Relaxed crystal structures

YMgCo4 (F-43m), relaxed in PBE:
{"group": "F-43m", "cell": {"a": 7.024}, "sites": [["Y", "4a", 0, 0, 0], ["Mg", "4c", 0.25, 0.25, 0.25], ["Co", "16e", 0.6244, 0.6244, 0.6244]]}

MgFeCo2 (Fm-3m), relaxed in PBE:
{"group": "Fm-3m", "cell": {"a": 5.814}, "sites": [["Mg", "4a", 0, 0, 0], ["Fe", "4b", 0.5, 0.5, 0.5], ["Co", "8c", 0.25, 0.25, 0.25]]}

MgCoRh2 (Fm-3m), relaxed in PBE:
{"group": "Fm-3m", "cell": {"a": 6.069}, "sites": [["Mg", "4a", 0, 0, 0], ["Co", "4b", 0.5, 0.5, 0.5], ["Rh", "8c", 0.25, 0.25, 0.25]]}

MnCo3P2 (Pmn21), relaxed in PBE:
{"group": "Pmn2_1", "cell": {"a": 3.509, "b": 5.728, "c": 6.561}, "sites": [["Mn", "2a", 0, 0.7778, 0.667], ["Co", "2a", 0, 0.2837, 0.8393], ["Co", "2a", 0, 0.8917, 0.0661], ["Co", "2a", 0, 0.3922, 0.4341], ["P", "2a", 0, 0.5136, 0.1224], ["P", "2a", 0, 0.0058, 0.3786]]}

MnCoP (F-43m), relaxed in PBE:
{"group": "F-43m", "cell": {"a": 5.267}, "sites": [["P", "4a", 0, 0, 0], ["Mn", "4d", 0.75, 0.75, 0.75], ["Co", "4c", 0.25, 0.25, 0.25]]}

MgMn3Co3P4 (P-6m2), relaxed in PBE:
{"group": "P-6m2", "cell": {"a": 6.648, "c": 3.406}, "sites": [["Mg", "1a", 0, 0, 0], ["Mn", "3j", 0.5367, 0.4633, 0], ["Co", "3k", 0.1991, 0.8009, 0.5], ["P", "1c", "1/3", "2/3", 0], ["P", "3k", 0.8162, 0.1838, 0.5]]}
